Relaxed structures: HgI2 on MgAl2Se4

In the stack, the two sheets are strained by up to about 3% to share a cell.

The stack (Al24Hg8I16Mg12Se48), relaxed in r2SCAN+rVV10:
108
Lattice="9.9965 0 0 2.4488 15.4061 0 0 0 30.8576" pbc="T T F"
Se 3.546 1.263 6.996
Se 7.082 2.547 6.996
Se 0.622 3.831 6.996
Se 4.158 5.115 6.996
Se 7.694 6.399 6.996
Se 1.234 7.682 6.996
Se 4.77 8.966 6.996
Se 8.306 10.25 6.996
Se 1.846 11.534 6.996
Se 5.382 12.818 6.996
Se 8.919 14.102 6.996
Se 2.458 15.385 6.996
Al 7.843 0.429 8.059
Al 1.383 1.713 8.059
Al 4.919 2.997 8.059
Al 8.455 4.281 8.058
Al 1.995 5.564 8.058
Al 5.531 6.848 8.059
Al 9.068 8.132 8.058
Al 2.607 9.416 8.058
Al 6.143 10.7 8.058
Al 9.68 11.984 8.058
Al 3.219 13.267 8.059
Al 6.756 14.551 8.059
Se 7.826 0.464 10.341
Se 1.366 1.748 10.341
Se 4.902 3.032 10.34
Se 8.438 4.316 10.34
Se 1.978 5.599 10.339
Se 5.515 6.883 10.339
Se 9.051 8.167 10.34
Se 2.59 9.451 10.34
Se 6.127 10.735 10.34
Se 9.663 12.019 10.34
Se 3.203 13.303 10.34
Se 6.739 14.587 10.341
Mg 9.994 0.007 11.777
Mg 3.534 1.291 11.777
Mg 7.07 2.575 11.777
Mg 10.606 3.859 11.777
Mg 4.145 5.144 11.777
Mg 7.681 6.427 11.776
Mg 11.218 7.711 11.776
Mg 4.758 8.995 11.776
Mg 8.294 10.277 11.776
Mg 11.831 11.56 11.776
Mg 5.37 12.844 11.776
Mg 8.906 14.129 11.776
Se 5.704 0.824 13.235
Se 9.24 2.108 13.234
Se 2.78 3.391 13.232
Se 6.317 4.673 13.227
Se 9.853 5.957 13.222
Se 3.393 7.242 13.221
Se 6.928 8.528 13.224
Se 10.465 9.813 13.228
Se 4.005 11.095 13.23
Se 7.541 12.378 13.232
Se 11.078 13.662 13.233
Se 4.617 14.946 13.234
Al 5.69 0.852 15.522
Al 9.226 2.137 15.521
Al 2.766 3.42 15.518
Al 6.303 4.7 15.512
Al 9.841 5.981 15.505
Al 3.381 7.268 15.504
Al 6.915 8.558 15.507
Al 10.45 9.843 15.512
Al 3.991 11.122 15.516
Al 7.529 12.403 15.518
Al 11.066 13.687 15.52
Al 4.604 14.972 15.521
Se 9.988 0.019 16.59
Se 3.526 1.305 16.592
Se 7.062 2.589 16.594
Se 10.601 3.875 16.591
Se 4.143 5.161 16.575
Se 7.679 6.443 16.556
Se 11.21 7.719 16.553
Se 4.748 8.999 16.57
Se 8.287 10.285 16.587
Se 11.828 11.571 16.592
Se 5.369 12.854 16.589
Se 8.903 14.138 16.587
I 5.308 0.169 20.252
I 9.363 2.092 20.253
I 3.42 4.011 20.263
I 7.475 5.938 20.28
I 1.54 7.873 20.282
I 5.595 9.804 20.267
I 9.645 11.726 20.255
I 3.7 13.65 20.253
Hg 0.31 0.168 22.099
Hg 4.363 2.088 22.101
Hg 8.422 4.013 22.102
Hg 2.482 5.943 22.107
Hg 6.534 7.872 22.108
Hg 10.586 9.797 22.105
Hg 4.648 11.724 22.099
Hg 8.705 13.65 22.099
I 2.335 1.13 23.831
I 6.39 3.053 23.832
I 10.449 4.981 23.832
I 4.508 6.909 23.833
I 8.56 8.836 23.833
I 2.619 10.762 23.831
I 6.676 12.688 23.83
I 10.729 14.612 23.83
